Relaxed structures from a DFT study of a Si vacancy near the interface of SiO2 on the polar faces of 4H-SiC

They can include metastable forms and reference structures, such as a clean host or a free molecule. Learned potentials proposed many of the starting structures, and made any amorphous part.

A periodic cell (C91H8O63Si119, charge -2), relaxed in r2SCAN:
281
Lattice="11.0972 0 0 -0.4268 11.089 0 -0.8096 0.6209 25.9901" pbc="T T T"
C 4.05 4.619 0.492
C 4.925 1.625 0.645
C 3.158 7.616 0.622
C 7.948 1.027 0.743
C 0.957 5.285 0.675
C 6.141 6.85 0.709
C 8.264 9.016 0.711
C 10.84 0.102 0.766
C 1.878 2.371 0.761
C 10.003 3.042 0.779
C 7.025 3.879 0.753
C 9.17 6.059 0.818
C 0.175 8.28 0.806
C 5.29 9.804 0.768
C 2.309 10.55 0.757
Si 3.619 2.894 1.24
Si 2.733 5.837 1.166
Si 5.712 5.12 1.329
Si 7.013 10.307 1.287
Si 1.454 0.652 1.385
Si 6.588 2.173 1.355
Si 0.601 3.577 1.383
Si 8.719 4.31 1.398
Si -0.224 6.567 1.432
Si 7.832 7.306 1.369
Si 4.856 8.061 1.379
Si 1.893 8.802 1.351
Si 9.974 9.486 1.386
Si 4.029 11.029 1.37
Si 9.621 1.358 1.5
C 2.585 5.778 2.995
C 6.591 2.127 3.24
C 3.614 2.885 3.16
C 5.812 4.99 3.15
C 7.863 7.31 3.244
C 4.899 8.206 3.193
C 1.903 8.802 3.232
C 7.036 10.308 3.2
C 4.021 11.043 3.247
C 1.461 0.657 3.263
C 9.598 1.379 3.333
C 0.61 3.589 3.261
C 8.738 4.348 3.269
C -0.231 6.568 3.287
C 9.994 9.512 3.264
Si 5.3 3.4 3.842
Si 2.36 4.153 3.788
Si 1.546 7.046 3.821
Si 6.551 8.542 3.847
Si 6.164 0.411 3.858
Si 3.18 1.181 3.852
Si 0.206 1.889 3.915
Si 8.29 2.628 3.886
Si 10.449 4.836 3.882
Si 7.391 5.587 3.858
Si 9.57 7.79 3.886
Si 3.615 9.277 3.87
Si 0.62 10.011 3.877
Si 8.72 10.743 3.896
C 2.353 4.131 5.721
C 1.507 7.067 5.735
C 6.172 0.412 5.761
C 3.184 1.173 5.764
C 0.205 1.895 5.797
C 8.3 2.627 5.775
C 5.318 3.376 5.751
C 10.449 4.845 5.771
C 7.451 5.59 5.755
C 9.589 7.802 5.776
C 6.6 8.567 5.751
C 3.611 9.307 5.772
C 0.624 10.024 5.779
C 8.728 10.754 5.785
C 4.486 6.356 5.893
Si 5.718 5.132 6.344
Si 1.486 0.665 6.396
Si 9.583 1.394 6.382
Si 6.583 2.138 6.373
Si 3.618 2.902 6.371
Si 0.657 3.634 6.366
Si 8.73 4.362 6.366
Si 2.81 5.856 6.35
Si -0.199 6.575 6.356
Si 7.862 7.321 6.358
Si 4.887 8.041 6.357
Si 1.919 8.787 6.376
Si 10.014 9.525 6.393
Si 7.016 10.27 6.393
Si 4.037 11.02 6.386
C 7.867 7.33 8.248
C 1.484 0.669 8.299
C 9.584 1.391 8.266
C 6.589 2.125 8.27
C 3.618 2.888 8.29
C 0.652 3.627 8.262
C 8.74 4.354 8.259
C 5.747 5.098 8.27
C 2.756 5.839 8.296
C -0.207 6.58 8.25
C 4.897 8.085 8.295
C 1.912 8.795 8.285
C 10.016 9.533 8.29
C 7.021 10.282 8.299
C 4.04 11.025 8.298
Si 10.048 3.108 8.848
Si 7 3.857 8.846
Si 9.168 6.113 8.826
Si 7.879 0.917 8.915
Si 4.887 1.656 8.935
Si 1.918 2.403 8.919
Si 4.043 4.615 8.911
Si 1.062 5.347 8.909
Si 6.162 6.83 8.885
Si 3.2 7.563 8.91
Si 0.205 8.298 8.898
Si 8.299 9.043 8.903
Si 5.314 9.787 8.93
Si 2.338 10.52 8.913
Si -0.658 11.264 8.906
C 10.058 3.094 10.722
C 6.995 3.843 10.709
C 9.167 6.118 10.687
C 7.885 0.922 10.839
C 1.913 2.408 10.84
C 4.043 4.609 10.838
C 1.053 5.341 10.835
C 6.171 6.829 10.801
C 3.197 7.568 10.835
C 0.198 8.294 10.802
C 8.3 9.045 10.811
C 5.316 9.791 10.847
C 2.332 10.524 10.814
C -0.662 11.273 10.81
C 4.886 1.652 10.88
Si 8.739 4.353 11.112
Si 1.478 0.675 11.415
Si 5.776 5.091 11.395
Si -0.254 6.56 11.403
Si 7.885 7.298 11.394
Si 1.902 8.798 11.423
Si 10.018 9.541 11.403
Si 7.026 10.28 11.449
Si 9.593 1.425 11.455
Si 6.612 2.163 11.458
Si 3.607 2.903 11.502
Si 0.609 3.621 11.46
Si 2.768 5.843 11.457
Si 4.906 8.061 11.466
Si 4.027 11 11.485
C 8.746 4.339 12.842
C 1.48 0.676 13.282
C 5.82 5.079 13.289
C -0.281 6.534 13.316
C 7.905 7.271 13.303
C 1.882 8.796 13.308
C 10.02 9.558 13.282
C 7.026 10.279 13.348
C 9.589 1.452 13.448
C 6.624 2.174 13.403
C 0.57 3.624 13.427
C 2.787 5.858 13.376
C 4.922 8.054 13.425
C 4.022 10.981 13.417
C 3.587 2.919 13.479
Si 7.641 5.438 13.812
Si 8.361 2.878 13.896
Si 10.201 4.793 13.867
Si 4.557 6.297 13.934
Si 1.425 7.072 13.908
Si 9.6 7.814 13.862
Si 0.622 10.043 13.898
Si 8.734 10.778 13.944
Si 6.172 0.426 13.975
Si 3.167 1.147 13.975
Si 0.229 1.873 14.005
Si 5.351 3.411 13.975
Si 6.665 8.525 13.977
Si 3.56 9.216 14.041
Si 2.252 4.193 14.052
C 8.724 4.406 15.167
H 1.266 7.147 15.356
O 9.543 7.947 15.5
O 6.055 0.424 15.597
O 2.96 1.027 15.613
O 5.509 3.619 15.615
O 4.787 6.161 15.573
O 6.99 8.564 15.618
O 0.674 10.209 15.551
O 8.739 10.521 15.584
O 0.43 1.658 15.675
O 2 4.475 15.678
O 3.327 8.945 15.668
Si 8.489 9.009 16.144
Si 1.534 0.543 16.235
H 8.703 4.447 16.253
Si 5.185 4.91 16.534
H 10.388 1.738 17.086
Si 2.4 5.128 17.111
O 2.442 6.745 17.118
Si 3.079 8.242 17.12
Si 6.213 0.746 17.154
O 7.438 1.784 17.325
O 3.882 4.568 17.433
O 6.274 5.278 17.669
O 8.752 8.957 17.715
O 4.876 1.454 17.753
O 4.542 8.171 17.794
O 1.224 11.498 17.839
O 6.073 10.407 17.884
O 10.007 1.526 17.951
O 2.093 9.1 18.082
O 1.497 4.578 18.338
Si 8.599 2.146 18.392
O 8.716 3.768 18.529
Si 5.572 9.063 18.647
O 8.942 6.476 18.706
Si 8.387 7.984 18.948
Si 1.474 10.32 18.953
O 6.775 8.064 19.056
Si 4.549 2.209 19.155
O 2.988 2.601 19.29
Si 5.879 5.032 19.262
O 5.487 3.476 19.423
Si 8.699 5.071 19.495
Si 1.876 3.703 19.667
H 4.829 5.926 19.737
O 0.058 10.006 19.655
O 8.154 1.437 19.777
O 4.835 9.544 19.986
O 7.224 5.226 20.145
O 0.519 2.991 20.195
O 2.498 10.667 20.182
O 4.963 1.153 20.294
O 9.044 8.58 20.282
O 9.801 4.863 20.648
Si 4.052 10.758 20.69
Si 10.09 9.682 20.832
O 2.423 4.653 20.886
Si 8.658 1.156 21.286
Si -0.52 3.594 21.303
O 9.248 10.979 21.307
O 9.512 2.468 21.716
O 1.022 6.681 21.763
O -0.233 9.013 22.08
O 7.335 0.924 22.201
Si 1.645 5.244 22.198
O 4.52 10.659 22.23
O 0.409 4.199 22.499
Si 0.172 7.62 22.782
Si 5.617 11.521 23.087
O 9.922 6.793 23.19
O 2.531 5.506 23.512
O 5.208 1.573 23.82
O 8.79 4.44 24.077
O 1.129 7.896 24.055
O 4.093 3.69 24.202
O 9.745 2.023 24.31
O 5.068 5.989 24.301
O 3.92 8.175 24.264
O 6.652 8.248 24.281
O 2.352 10.099 24.313
O 8.699 10.367 24.336
O 6.165 10.652 24.308
O -0.013 11.245 24.33
O 2.622 1.565 24.359
Si 9.539 5.862 24.462
Si 3.678 5.164 24.629
Si 4.066 2.202 24.762
Si 5.301 7.506 24.844
Si 2.43 8.552 24.786
Si 7.307 9.659 24.858
Si 1.489 11.309 24.913
Si 9.621 11.621 24.901
Si 8.779 3.112 25.053
O -0.144 5.628 25.241
O 7.437 2.117 25.325
O 8.506 6.745 25.349
H 6.266 4.477 25.65
H 0.987 3.004 25.656
H -0.652 8.859 25.701
H 4.451 10.452 25.666

A periodic cell (C91H8O63Si119, charge -2), relaxed in r2SCAN:
281
Lattice="11.0972 0 0 -0.4268 11.089 0 -0.8096 0.6209 25.9901" pbc="T T T"
C 4.08 4.58 0.439
C 0.92 5.245 0.597
C 4.921 1.592 0.651
C 6.139 6.831 0.72
C 3.14 7.521 0.687
C 8.26 9.009 0.72
C 10.835 0.095 0.77
C 7.924 1.016 0.761
C 1.877 2.352 0.752
C 9.972 3.031 0.761
C 9.156 6.045 0.81
C 0.171 8.263 0.809
C 2.302 10.5 0.786
C 6.984 3.893 0.856
C 5.273 9.732 0.865
Si 2.684 5.659 1.146
Si 3.62 2.894 1.236
Si 7.006 10.292 1.304
Si 1.456 0.636 1.385
Si 6.565 2.165 1.38
Si 0.584 3.567 1.35
Si 8.709 4.305 1.408
Si 5.671 5.139 1.382
Si -0.228 6.543 1.409
Si 7.835 7.3 1.372
Si 4.834 7.981 1.438
Si 1.891 8.735 1.387
Si 9.978 9.479 1.388
Si 4.019 10.999 1.387
Si 9.612 1.354 1.496
C 3.6 2.998 3.144
C 0.611 3.654 3.216
C 7.881 7.332 3.246
C 7.033 10.322 3.211
C 1.479 0.656 3.261
C 9.608 1.406 3.331
C 6.562 2.186 3.261
C 8.713 4.361 3.273
C 5.638 5.275 3.309
C -0.258 6.564 3.269
C 4.879 7.88 3.337
C 1.917 8.682 3.266
C 10.009 9.524 3.267
C 4.024 11.011 3.263
Si 2.321 4.556 3.602
Si 3.182 1.239 3.846
Si 6.157 0.442 3.867
Si 0.24 1.939 3.896
Si 8.286 2.646 3.888
Si 5.263 3.476 3.85
Si 10.43 4.846 3.869
Si 7.414 5.62 3.863
Si 1.498 6.875 3.941
Si 9.588 7.802 3.879
Si 6.58 8.55 3.852
Si 3.612 9.215 3.887
Si 0.645 9.985 3.884
Si 8.736 10.765 3.896
C 4.708 6.413 3.991
C 4.544 6.382 5.595
C 2.369 4.176 5.696
C 6.177 0.433 5.763
C 3.195 1.202 5.757
C 0.221 1.928 5.782
C 8.306 2.647 5.775
C 5.323 3.41 5.755
C 10.457 4.868 5.763
C 7.472 5.612 5.757
C 1.484 7.104 5.817
C 9.598 7.822 5.774
C 6.619 8.591 5.751
C 3.618 9.307 5.782
C 0.637 10.046 5.782
C 8.743 10.777 5.784
Si 0.69 3.671 6.337
Si 5.752 5.151 6.341
Si 2.811 5.869 6.316
Si 1.496 0.695 6.384
Si 9.602 1.422 6.372
Si 6.587 2.163 6.367
Si 3.608 2.945 6.351
Si 8.749 4.379 6.364
Si -0.206 6.593 6.382
Si 7.88 7.343 6.363
Si 4.92 8.067 6.354
Si 1.915 8.812 6.402
Si 10.026 9.546 6.391
Si 7.031 10.299 6.39
Si 4.04 11.041 6.376
C 0.664 3.653 8.248
C 5.741 5.135 8.245
C 1.494 0.693 8.291
C 9.596 1.414 8.258
C 6.595 2.148 8.263
C 3.628 2.909 8.283
C 8.747 4.376 8.256
C 2.797 5.871 8.268
C -0.205 6.597 8.267
C 7.88 7.351 8.251
C 4.903 8.081 8.27
C 1.922 8.822 8.302
C 10.026 9.554 8.289
C 7.031 10.302 8.293
C 4.046 11.042 8.289
Si 10.063 3.132 8.84
Si 7.005 3.88 8.83
Si 9.177 6.13 8.834
Si 7.89 0.941 8.908
Si 4.893 1.676 8.926
Si 1.927 2.427 8.909
Si 4.05 4.631 8.904
Si 1.083 5.369 8.889
Si 6.178 6.85 8.883
Si 3.207 7.584 8.909
Si 0.213 8.318 8.902
Si 8.312 9.065 8.902
Si 5.321 9.803 8.912
Si 2.345 10.546 8.915
Si -0.647 11.287 8.901
C 10.067 3.115 10.715
C 6.999 3.867 10.694
C 9.174 6.136 10.69
C 7.894 0.942 10.832
C 1.922 2.427 10.833
C 4.054 4.628 10.83
C 1.071 5.362 10.82
C 6.181 6.848 10.795
C 3.208 7.587 10.831
C 0.207 8.314 10.803
C 8.31 9.064 10.808
C 5.324 9.803 10.832
C 2.34 10.546 10.814
C -0.653 11.292 10.806
C 4.895 1.668 10.872
Si 8.746 4.37 11.106
Si 1.487 0.696 11.412
Si 9.603 1.445 11.45
Si 6.619 2.182 11.448
Si 5.785 5.11 11.391
Si -0.241 6.577 11.396
Si 7.895 7.317 11.393
Si 1.912 8.818 11.42
Si 10.027 9.561 11.4
Si 7.034 10.298 11.441
Si 3.616 2.919 11.494
Si 0.621 3.641 11.45
Si 2.781 5.862 11.453
Si 4.915 8.078 11.463
Si 4.036 11.017 11.478
C 8.752 4.352 12.836
C 1.489 0.693 13.279
C 5.829 5.095 13.283
C -0.271 6.548 13.309
C 7.914 7.287 13.299
C 1.891 8.812 13.304
C 10.029 9.575 13.279
C 7.034 10.295 13.341
C 9.598 1.468 13.445
C 6.633 2.191 13.394
C 0.579 3.641 13.419
C 2.797 5.874 13.371
C 4.932 8.07 13.42
C 4.032 10.996 13.411
C 3.596 2.934 13.472
Si 7.65 5.453 13.808
Si 8.369 2.893 13.891
Si 10.21 4.808 13.859
Si 4.566 6.312 13.931
Si 1.434 7.088 13.903
Si 9.61 7.829 13.856
Si 0.63 10.06 13.893
Si 8.742 10.793 13.941
Si 6.181 0.442 13.969
Si 3.175 1.162 13.971
Si 0.238 1.89 14.002
Si 5.36 3.426 13.968
Si 2.261 4.208 14.044
Si 6.674 8.541 13.972
Si 3.569 9.231 14.038
C 8.733 4.422 15.161
H 1.273 7.162 15.351
O 9.553 7.96 15.492
O 0.682 10.223 15.546
O 6.062 0.443 15.59
O 2.969 1.04 15.61
O 5.518 3.631 15.609
O 4.797 6.173 15.569
O 7 8.577 15.613
O 8.746 10.533 15.581
O 0.439 1.672 15.672
O 2.009 4.485 15.669
O 3.338 8.954 15.664
Si 8.499 9.019 16.141
Si 1.542 0.555 16.233
H 8.714 4.463 16.248
Si 5.193 4.921 16.53
H 10.39 1.738 17.093
Si 2.407 5.134 17.105
O 2.448 6.751 17.111
Si 3.087 8.248 17.115
Si 6.221 0.747 17.151
O 7.441 1.788 17.33
O 3.889 4.577 17.427
O 6.282 5.283 17.666
O 8.767 8.956 17.711
O 4.882 1.442 17.762
O 4.55 8.172 17.789
O 1.228 11.502 17.838
O 6.089 10.402 17.865
O 10.008 1.516 17.955
O 2.1 9.105 18.075
O 1.502 4.576 18.325
Si 8.602 2.14 18.399
O 8.723 3.763 18.532
Si 5.586 9.064 18.636
O 8.954 6.471 18.704
Si 8.4 7.981 18.943
O 6.787 8.063 19.046
Si 1.483 10.321 18.952
Si 4.557 2.207 19.16
O 2.997 2.605 19.286
Si 5.888 5.031 19.26
O 5.499 3.474 19.414
Si 8.708 5.067 19.497
Si 1.879 3.705 19.657
H 4.836 5.923 19.736
O 0.073 10 19.665
O 8.155 1.428 19.783
O 4.853 9.553 19.973
O 7.232 5.226 20.143
O 0.525 2.986 20.182
O 2.511 10.666 20.176
O 4.967 1.158 20.309
O 9.057 8.574 20.278
O 9.808 4.853 20.651
Si 4.063 10.755 20.689
Si -0.995 9.671 20.84
O 2.419 4.662 20.871
Si 8.664 1.142 21.291
Si -0.51 3.581 21.299
O 9.257 10.969 21.308
O 9.523 2.455 21.713
O 0.998 6.667 21.78
O -0.233 9 22.094
O 7.345 0.898 22.211
Si 1.648 5.236 22.195
O 4.531 10.633 22.228
O 0.422 4.177 22.496
Si 0.136 7.595 22.798
Si 5.619 11.501 23.091
O 9.855 6.791 23.158
O 2.563 5.502 23.487
O 5.202 1.556 23.803
O 8.711 4.419 24.051
O 1.079 7.842 24.091
O 4.072 3.645 24.172
O 9.687 2 24.311
O 5.113 5.953 24.288
O 3.881 8.094 24.297
O 6.624 8.249 24.289
O 8.686 10.352 24.343
O 6.146 10.65 24.336
O -0.021 11.239 24.347
O 2.634 1.494 24.374
Si 9.466 5.844 24.422
O 2.325 10.018 24.365
Si 3.712 5.134 24.596
Si 4.064 2.167 24.763
Si 2.392 8.466 24.835
Si 5.293 7.472 24.852
Si 7.293 9.652 24.869
Si 1.481 11.253 24.94
Si 9.607 11.611 24.906
Si 8.723 3.102 25.044
O -0.21 5.595 25.166
O 7.369 2.132 25.339
O 8.455 6.726 25.337
H 0.994 2.974 25.646
H -0.639 8.862 25.703
H 6.167 4.553 25.751
H 4.42 10.302 25.762

A periodic cell (C91H8O63Si119, charge +1, net moment 1 μB), relaxed in r2SCAN:
281
Lattice="11.0972 0 0 -0.4268 11.089 0 -0.8096 0.6209 25.9901" pbc="T T T"
C 4.049 4.652 0.525
C 4.925 1.665 0.645
C 7.952 1.091 0.726
C 3.188 7.652 0.686
C 8.273 9.056 0.708
C 10.842 0.132 0.763
C 1.871 2.401 0.761
C 10 3.086 0.795
C 0.99 5.329 0.782
C 9.187 6.094 0.824
C 6.132 6.902 0.776
C 0.185 8.306 0.802
C 5.309 9.864 0.791
C 2.312 10.584 0.76
C 6.992 3.95 0.851
Si 3.61 2.911 1.238
Si 2.797 5.867 1.25
Si 7.045 10.37 1.247
Si 1.89 8.841 1.34
Si 4.025 11.084 1.345
Si 1.448 0.68 1.377
Si 6.58 2.212 1.356
Si 0.596 3.6 1.395
Si 8.719 4.351 1.405
Si 5.67 5.173 1.381
Si -0.219 6.606 1.449
Si 7.857 7.346 1.351
Si 4.886 8.16 1.36
Si 9.984 9.518 1.371
Si 9.628 1.394 1.49
C 6.582 2.176 3.238
C 3.602 2.884 3.165
C 7.851 7.33 3.227
C 1.938 8.793 3.221
C 7.038 10.351 3.169
C 4.044 11.057 3.223
C 1.461 0.667 3.258
C 9.593 1.405 3.326
C 0.607 3.619 3.27
C 8.691 4.391 3.275
C 5.547 5.194 3.301
C 2.924 5.831 3.253
C -0.181 6.574 3.298
C 10.007 9.522 3.254
Si 6.641 8.635 3.81
Si 3.598 9.368 3.839
Si 6.172 0.459 3.86
Si 3.167 1.179 3.862
Si 0.202 1.901 3.924
Si 8.285 2.651 3.895
Si 5.273 3.381 3.865
Si 2.339 4.104 3.851
Si 10.429 4.853 3.902
Si 7.359 5.619 3.882
Si 1.562 7.055 3.883
Si 9.599 7.808 3.896
Si 0.624 10.029 3.886
Si 8.74 10.766 3.898
C 4.338 5.932 3.977
C 4.42 6.243 5.53
C 6.166 0.408 5.742
C 5.298 3.347 5.749
C 2.322 4.087 5.744
C 6.568 8.551 5.684
C 3.615 9.277 5.708
C 3.176 1.149 5.755
C 0.188 1.88 5.794
C 8.287 2.624 5.769
C 10.433 4.84 5.773
C 7.425 5.586 5.753
C 1.49 7.059 5.757
C 9.576 7.797 5.766
C 0.619 10.014 5.769
C 8.715 10.742 5.77
Si 5.71 5.078 6.34
Si 4.866 8.001 6.279
Si 1.472 0.654 6.409
Si 9.567 1.385 6.391
Si 6.58 2.124 6.384
Si 3.6 2.868 6.401
Si 0.622 3.609 6.391
Si 8.718 4.352 6.378
Si 2.751 5.806 6.363
Si -0.224 6.565 6.378
Si 7.856 7.309 6.354
Si 1.9 8.778 6.383
Si 10.003 9.52 6.402
Si 7.003 10.27 6.385
Si 4.039 11.012 6.381
C 8.72 4.347 8.246
C 5.707 5.098 8.222
C -0.22 6.571 8.245
C 7.85 7.324 8.223
C 4.872 8.021 8.197
C 1.47 0.656 8.29
C 9.566 1.377 8.257
C 6.572 2.11 8.257
C 3.603 2.864 8.288
C 0.631 3.612 8.261
C 2.758 5.822 8.259
C 1.907 8.785 8.265
C 10.004 9.524 8.277
C 7.004 10.259 8.268
C 4.027 10.997 8.269
Si 6.98 3.845 8.833
Si 9.152 6.103 8.827
Si 7.864 0.901 8.917
Si 4.875 1.632 8.941
Si 1.898 2.386 8.933
Si 10.027 3.093 8.858
Si 4.023 4.59 8.917
Si 1.045 5.332 8.909
Si 6.152 6.812 8.872
Si 3.183 7.544 8.9
Si 0.192 8.289 8.901
Si 8.289 9.032 8.902
Si 5.297 9.752 8.894
Si 2.324 10.508 8.915
Si -0.673 11.254 8.913
C 10.04 3.083 10.714
C 6.973 3.837 10.681
C 9.152 6.11 10.672
C 7.869 0.907 10.821
C 1.898 2.396 10.832
C 4.029 4.595 10.819
C 1.045 5.331 10.815
C 6.156 6.817 10.77
C 3.187 7.553 10.807
C 0.188 8.285 10.787
C 8.288 9.033 10.792
C 5.3 9.762 10.803
C 2.32 10.511 10.798
C -0.676 11.262 10.799
C 4.872 1.633 10.863
Si 8.721 4.344 11.107
Si 1.464 0.662 11.415
Si 5.761 5.081 11.39
Si -0.265 6.55 11.401
Si 7.871 7.288 11.39
Si 1.891 8.786 11.421
Si 10.006 9.531 11.402
Si 7.01 10.264 11.439
Si 9.577 1.413 11.46
Si 6.597 2.151 11.452
Si 3.593 2.887 11.504
Si 0.595 3.61 11.464
Si 2.757 5.831 11.457
Si 4.893 8.044 11.461
Si 4.016 10.98 11.477
C 8.729 4.329 12.83
C 1.47 0.664 13.269
C 5.807 5.07 13.268
C -0.294 6.523 13.301
C 7.891 7.26 13.285
C 1.872 8.784 13.294
C 10.009 9.546 13.268
C 7.011 10.267 13.326
C 9.576 1.441 13.433
C 6.612 2.165 13.381
C 0.557 3.615 13.415
C 2.775 5.847 13.361
C 4.912 8.042 13.402
C 4.015 10.966 13.398
C 3.576 2.908 13.463
Si 7.627 5.428 13.805
Si 8.347 2.868 13.889
Si 10.186 4.782 13.86
Si 4.547 6.287 13.927
Si 1.413 7.061 13.903
Si 9.586 7.804 13.855
Si 0.611 10.033 13.894
Si 8.72 10.766 13.934
Si 6.162 0.417 13.97
Si 3.158 1.133 13.965
Si 0.219 1.862 14
Si 5.341 3.401 13.966
Si 6.654 8.516 13.97
Si 3.55 9.203 14.037
Si 2.24 4.184 14.052
C 8.708 4.397 15.155
H 1.252 7.135 15.351
O 9.527 7.938 15.485
O 0.667 10.202 15.539
O 6.055 0.435 15.585
O 2.957 1.013 15.595
O 5.51 3.615 15.596
O 4.789 6.153 15.555
O 6.98 8.557 15.602
O 8.725 10.513 15.566
O 0.427 1.649 15.659
O 1.99 4.472 15.668
O 3.326 8.932 15.654
Si 8.479 9.003 16.141
Si 1.53 0.536 16.229
H 8.688 4.438 16.241
Si 5.186 4.904 16.525
H 10.398 1.748 17.107
Si 2.4 5.125 17.107
O 2.448 6.741 17.099
Si 3.082 8.239 17.12
Si 6.219 0.747 17.151
O 7.443 1.787 17.323
O 3.881 4.556 17.413
O 6.279 5.277 17.651
O 8.757 8.963 17.707
O 4.88 1.45 17.754
O 4.546 8.177 17.791
O 1.227 11.503 17.829
O 6.083 10.404 17.867
O 10.01 1.524 17.965
O 2.092 9.101 18.07
O 1.506 4.579 18.342
Si 8.603 2.159 18.389
O 8.732 3.781 18.518
Si 5.585 9.065 18.64
O 8.963 6.489 18.705
Si 8.4 7.993 18.948
Si 1.485 10.325 18.943
O 6.787 8.067 19.054
Si 4.562 2.216 19.152
Si 5.889 5.04 19.249
O 3.001 2.604 19.303
O 5.5 3.482 19.412
Si 8.709 5.083 19.484
Si 1.89 3.707 19.668
H 4.834 5.933 19.718
O 0.071 10.026 19.657
O 8.156 1.469 19.788
O 4.863 9.553 19.988
O 7.232 5.237 20.133
O 0.536 3.004 20.219
O 2.514 10.67 20.17
O 4.981 1.165 20.301
O 9.059 8.596 20.285
O 9.803 4.878 20.651
Si 4.066 10.765 20.67
Si -1 9.707 20.822
O 2.439 4.665 20.892
Si 8.672 1.181 21.284
Si -0.513 3.617 21.305
O 9.254 10.998 21.321
O 9.528 2.487 21.747
O 1.087 6.736 21.777
O -0.216 9.057 22.091
O 7.356 0.944 22.227
Si 1.66 5.269 22.183
O 4.521 10.669 22.229
O 0.41 4.25 22.509
Si 0.225 7.675 22.771
Si 5.621 11.532 23.063
O 10.008 6.826 23.232
O 2.538 5.529 23.527
O 5.212 1.571 23.841
O 8.871 4.503 24.118
O 1.16 7.952 24.083
O 4.135 3.731 24.243
O 9.756 2.059 24.335
O 3.946 8.22 24.3
O 6.682 8.246 24.347
O 8.709 10.394 24.341
O 6.155 10.66 24.312
O -0.003 11.261 24.336
O 2.613 1.621 24.374
O 5.08 6.02 24.378
O 2.404 10.15 24.369
Si 9.645 5.908 24.498
Si 3.674 5.197 24.63
Si 4.076 2.229 24.746
Si 2.455 8.595 24.793
Si 7.318 9.692 24.844
Si 5.31 7.542 24.869
Si 1.495 11.353 24.904
Si 9.629 11.65 24.886
Si 8.796 3.163 25.049
O 7.422 2.208 25.324
O -0.036 5.701 25.328
O 8.601 6.8 25.376
H 0.976 3.035 25.656
H 6.171 4.603 25.745
H -0.645 8.873 25.697
H 4.456 10.446 25.687
